Relaxed surfaces of Ti2SnPb3O12 (P-1)

Miller indices refer to the conventional cell with roughly a = 14.5 Å, b = 5.7 Å, c = 5.2 Å, alpha = 90.0°, beta = 90.0°, gamma = 90.0°. A slab's termination, or an adsorbate's site, needn't be the most stable one. Unless it was free, the lattice is the bulk crystal's, which may come from another functional.

A (-311) slab (144 O, 36 Pb, 12 Sn and 24 Ti atoms), relaxed in r2SCAN+rVV10 with the first 74 atoms held:
216
Lattice="7.7867 0 0 -2.8792 18.5586 0 0 0 32.5023" pbc="T T F"
O -0.176 18.085 13.188
O -0.425 15.009 13.332
O 6.664 2.895 13.552
O 3.071 8.836 13.635
O 4.322 6.386 13.788
O 0.914 12.471 13.886
O 7.683 0.131 13.951
O 0.302 9.411 13.978
O 4.236 15.841 14.001
O 3.45 3.468 14.095
O 5.517 12.738 14.417
Sn 2.745 5.334 14.545
Ti 4.847 8.259 14.475
Pb 1.442 14.513 14.538
Ti 3.422 17.555 14.488
O 4.912 0.379 14.614
Pb 0.685 2.154 14.646
Pb -0.698 11.281 14.555
O 1.371 6.87 14.729
O 5.18 10.088 14.782
Pb -1.92 14.805 14.865
O 1.639 16.58 14.897
Pb 5.11 2.445 14.973
Pb -0.538 5.677 14.956
Ti 1.704 8.699 15.036
Sn 3.806 11.624 14.966
Ti 0.25 17.963 15.023
O 1.035 4.221 15.094
O 3.101 13.49 15.416
O 2.316 1.118 15.51
O 6.249 7.547 15.533
O 5.638 4.488 15.625
O -1.132 16.827 15.56
O 2.229 10.573 15.723
O 3.48 8.123 15.876
O -0.113 14.064 15.959
O 6.976 1.949 16.179
O 3.848 17.432 16.324
O 3.151 5.317 16.544
O -0.443 11.258 16.626
O 0.808 8.808 16.78
O 4.169 2.554 16.942
O 5.187 14.893 16.877
O 4.575 11.834 16.969
O 0.722 18.263 16.992
O -0.063 5.891 17.086
O 2.003 15.16 17.409
Ti 2.788 1.419 17.48
Sn -0.768 7.757 17.536
Ti 1.334 10.682 17.466
Pb 3.575 13.704 17.546
Pb -2.072 16.936 17.53
O 1.399 2.801 17.605
Pb 4.958 4.576 17.637
O 5.644 9.293 17.72
O 1.666 12.511 17.773
O 1.004 0.444 17.888
Pb 3.735 8.1 17.947
Pb 2.353 17.227 17.857
Ti 7.402 1.827 18.014
Pb 1.596 4.868 17.964
Ti 5.977 11.122 18.027
Sn 0.292 14.047 17.957
O 5.308 6.643 18.085
O -0.413 15.913 18.408
O 6.589 3.54 18.502
O 2.736 9.97 18.524
O 6.021 0.691 18.552
O 2.124 6.91 18.617
O -1.284 12.995 18.714
O -0.034 10.545 18.867
O 4.16 16.486 18.95
O 3.463 4.372 19.17
O 3.214 1.296 19.315
O -1.193 10.163 7.37
O 3.104 16.529 7.536
O 2.309 4.068 7.69
O 0.22 7.538 7.735
O 3.522 1.641 7.87
O -0.149 17.218 7.864
O -0.471 4.655 8.02
O 3.296 11.027 7.988
O 3.975 13.759 7.989
O 4.684 7.848 8.267
O 0.638 1.942 8.507
Pb 6.387 6.485 8.5
Pb 0.483 9.517 8.525
O 1.159 14.071 8.463
Sn 2.112 0.408 8.581
Ti 3.783 3.312 8.558
O 4.461 5.249 8.624
Ti 2.703 12.666 8.555
Pb 4.678 15.693 8.608
Pb 5.013 10.025 8.694
Ti 0.912 3.908 8.847
O 0.811 11.7 8.792
Pb 1.422 16.19 8.787
O -2.581 17.9 8.781
Pb 6.575 0.835 9.014
Sn 3.154 6.732 9.11
O 2.305 8.59 9.331
Ti -0.384 13.098 9.254
O -1.35 14.85 9.396
O 5.543 2.668 9.473
O 5.904 12.034 9.542
O 2.012 18.238 9.581
O 1.519 5.721 9.735
O 2.652 3.219 9.972
O -0.978 9.16 10.021
O 3.262 15.658 10.244
O 3.058 12.631 10.383
O 2.38 0.412 10.574
O 6.581 6.399 10.635
O 0.065 3.967 10.8
O 4.364 10.067 10.767
O 0.498 16.26 10.875
O 3.849 7.021 11.01
O 0.001 13.418 11.014
O 7.025 1.033 11.105
Ti 0.566 5.781 11.434
O 1.225 10.321 11.392
Sn 6.273 2.919 11.513
Pb 2.802 8.873 11.539
Pb 4.968 12.058 11.498
Ti -0.879 15.208 11.497
O -2.246 16.532 11.593
Pb 1.337 18.265 11.619
O 4.879 4.444 11.703
O 0.925 7.656 11.767
Pb 1.643 12.339 11.934
O 5.166 14.148 11.853
Pb 0.861 0.03 12.035
Pb 2.991 3.264 12.01
Sn -0.47 9.174 11.963
Ti 3.743 15.512 11.999
O 4.565 1.785 12.065
Ti 5.285 6.271 12.055
O -1.173 11.058 12.418
O 1.982 5.123 12.547
O 2.941 17.241 12.521
O 2.374 14.378 12.589
O 1.386 2.061 12.651
O 5.741 8.148 12.744
O -0.788 5.696 12.891
O 3.438 11.604 12.961
O -0.401 7.777 19.541
O 3.825 13.685 19.611
O 5.083 11.233 19.759
O 0.664 5.003 19.914
O 1.652 17.32 19.851
O 0.096 2.14 19.981
O 1.055 14.258 19.955
O 4.211 8.323 20.084
Ti 5.539 13.11 20.447
O -1.527 17.596 20.437
Pb 5.056 0.793 20.467
Ti 7.081 3.869 20.503
Sn 3.507 10.207 20.539
Pb 0.046 16.117 20.492
O 5.658 5.233 20.649
Pb 1.394 7.042 20.569
O 2.112 11.725 20.736
O -1.841 14.937 20.799
Pb 1.7 1.116 20.884
O 5.284 2.849 20.91
Ti 3.917 4.173 21.005
Pb 5.856 7.323 21.004
Pb 0.236 10.508 20.964
Sn 4.551 16.462 20.99
O 1.812 9.06 21.11
Ti 2.472 13.6 21.068
O 3.799 18.348 21.398
O 3.037 5.963 21.488
O -0.811 12.361 21.492
O 2.539 3.121 21.628
O -1.327 9.314 21.735
O 2.973 15.414 21.702
O 3.536 0.41 21.928
O 4.243 12.982 21.868
O -0.02 6.75 22.119
O -0.225 3.723 22.258
O 4.016 10.221 22.481
O 0.385 16.163 22.531
O 1.518 13.66 22.767
O 1.026 1.143 22.922
O 4.92 7.347 22.961
O -2.506 16.713 23.03
O 4.388 4.531 23.106
Ti 3.422 6.283 23.248
O 0.733 10.791 23.171
Sn -0.117 12.649 23.392
Pb 4.249 18.546 23.488
O 5.618 1.481 23.722
Pb 1.615 3.191 23.715
O 2.226 7.681 23.711
Ti 2.126 15.473 23.655
Pb 5.811 9.356 23.809
Sn 3.805 0.414 23.921
Pb 6.146 3.688 23.894
Ti 0.335 6.715 23.948
O -1.423 14.132 23.878
Ti -0.745 16.069 23.944
O 1.878 5.31 24.039
Pb 2.555 9.864 23.977
Pb 4.437 12.896 24.002
O 2.399 17.439 23.996
O -1.647 11.533 24.235
O 6.849 5.622 24.513
O -0.259 8.354 24.515
O 3.509 14.726 24.482
O 3.186 2.163 24.638
O -0.485 17.74 24.633
O 2.818 11.843 24.768
O 0.729 15.313 24.812
O -0.066 2.852 24.966
O 4.231 9.218 25.132
